Relaxed point defects in Ru8Ag8O27 (R3m)

Each is one defect in a periodic cell, named by the atoms that it adds and removes. Nearby atoms may have rearranged, and its site needn't be the most stable one. Unless it was free, the lattice is the bulk crystal's, which may come from another functional.

One O vacancy (Ag24O80Ru24, net moment 37.9 μB), relaxed in r2SCAN:
128
Lattice="10.7283 -6.194 0 -10.7283 -6.194 0 7.1522 4.1293 -11.6452" pbc="T T T"
Ag 1.831 -5.189 -11.622
Ag 5.319 -5.184 -11.62
Ru 3.582 -2.066 -11.641
Ru 10.73 -2.059 -11.641
Ag 7.15 -2.014 -11.622
Ag 14.306 -2.015 -11.618
Ag 5.408 1.009 -11.618
Ag 8.898 1.004 -11.62
Ru 7.146 4.126 -11.638
Ag 9.203 -5.313 -11.529
Ag 0.001 -1.762 -11.529
Ag 1.524 0.88 -11.529
O 3.576 -6.194 -10.729
O 7.152 0 -10.729
O 7.135 -6.652 -10.599
O -2.194 -2.883 -10.599
O 2.192 -2.88 -10.602
O 4.99 -2.881 -10.612
O 9.33 -2.855 -10.602
O 12.13 -2.852 -10.6
O 3.595 -0.457 -10.6
O 10.728 -0.432 -10.612
O 5.738 3.313 -10.608
O 8.579 -4.953 -9.26
O 0 -2.482 -9.26
O 2.15 1.242 -9.257
O -1.384 -4.927 -9.186
O 1.383 -4.926 -9.186
O 5.77 -4.929 -9.186
O 7.154 -2.533 -9.186
O 14.304 -2.532 -9.181
O 4.959 1.265 -9.181
Ru 0 -6.185 -8.732
Ru 7.157 -6.189 -8.734
Ru -1.781 -3.095 -8.734
Ru 1.781 -3.095 -8.735
Ru 5.372 -3.101 -8.732
Ru 8.938 -3.104 -8.735
Ru 12.519 -3.104 -8.732
Ag 0.001 0.001 -8.73
Ru 3.572 0.006 -8.732
Ru 5.357 3.093 -8.726
Ag 3.576 -6.195 -8.64
Ag 7.152 0.001 -8.64
O 5.763 -7.453 -8.297
O -3.573 -3.67 -8.297
O 3.574 -3.671 -8.302
O 10.728 -3.675 -8.302
O -2.179 -1.258 -8.301
O 2.181 -1.259 -8.302
O 4.967 -1.259 -8.299
O 9.336 -1.263 -8.302
O 12.121 -1.263 -8.299
O -0.002 -5.692 -6.918
O 7.176 -5.677 -6.93
O 8.504 -3.369 -6.93
O 12.952 -3.372 -6.925
O -5.797 -3.347 -6.91
O -1.329 -3.335 -6.93
O 1.335 -3.339 -6.93
O 5.798 -3.349 -6.918
O 3.556 0.515 -6.925
O 3.577 -6.196 -6.482
O 7.15 0.001 -6.482
O 0.003 0.002 -6.384
Ag 1.783 -7.231 -5.857
Ag 5.372 -7.228 -5.856
Ag -3.574 -4.122 -5.856
Ag 3.575 -4.125 -5.859
Ag 5.357 -1.034 -5.857
Ag 8.943 -1.035 -5.859
Ru -7.153 -4.13 -5.813
Ru 0.001 -4.129 -5.821
Ru 7.153 -4.129 -5.821
Ag 10.729 -4.134 -5.827
Ag -1.779 -1.027 -5.83
Ag 1.785 -1.029 -5.827
O -0.001 -8.261 -5.277
O -3.568 -2.06 -5.277
O 3.573 -2.065 -5.277
O 3.571 -8.779 -4.709
O -5.817 -4.906 -4.709
O -1.349 -4.895 -4.724
O 1.342 -4.907 -4.723
O 5.814 -4.915 -4.724
O 8.496 -4.896 -4.715
O 0.008 -2.582 -4.715
O 7.15 -2.578 -4.723
O 2.24 1.293 -4.701
O -4.972 -6.998 -3.352
O -2.191 -6.993 -3.367
O 2.182 -7.001 -3.352
O 4.97 -7 -3.353
O -3.577 -4.583 -3.353
O 3.577 -4.595 -3.367
O -1.384 -0.799 -3.365
O 10.73 -4.582 -3.349
O 1.397 -0.805 -3.349
Ag -0.006 -8.253 -2.987
Ag -3.57 -2.061 -2.987
Ag 3.578 -2.072 -2.987
Ru 3.575 -8.268 -2.905
Ru -8.931 -5.157 -2.899
Ru -5.372 -5.158 -2.905
Ru -1.788 -5.156 -2.917
Ru 1.786 -5.163 -2.916
Ru 5.369 -5.165 -2.917
Ru 8.939 -5.156 -2.911
Ru 0.004 -2.068 -2.911
Ru 7.15 -2.066 -2.916
O 2.169 -9.51 -2.382
O -7.151 -5.754 -2.382
O -0.003 -5.758 -2.416
O 7.155 -5.762 -2.407
O -5.745 -3.317 -2.394
O -1.412 -3.311 -2.407
O 1.416 -3.317 -2.406
O 5.741 -3.318 -2.416
O 8.564 -3.309 -2.406
O -3.582 -7.779 -1.063
O -2.201 -5.401 -1.063
O 2.201 -5.407 -1.063
O 4.951 -5.4 -1.063
O 9.355 -5.4 -1.059
O 0.001 -1.586 -1.059
O 3.583 -7.819 -1.023
O -9.323 -5.382 -1.019
O -4.98 -5.376 -1.023
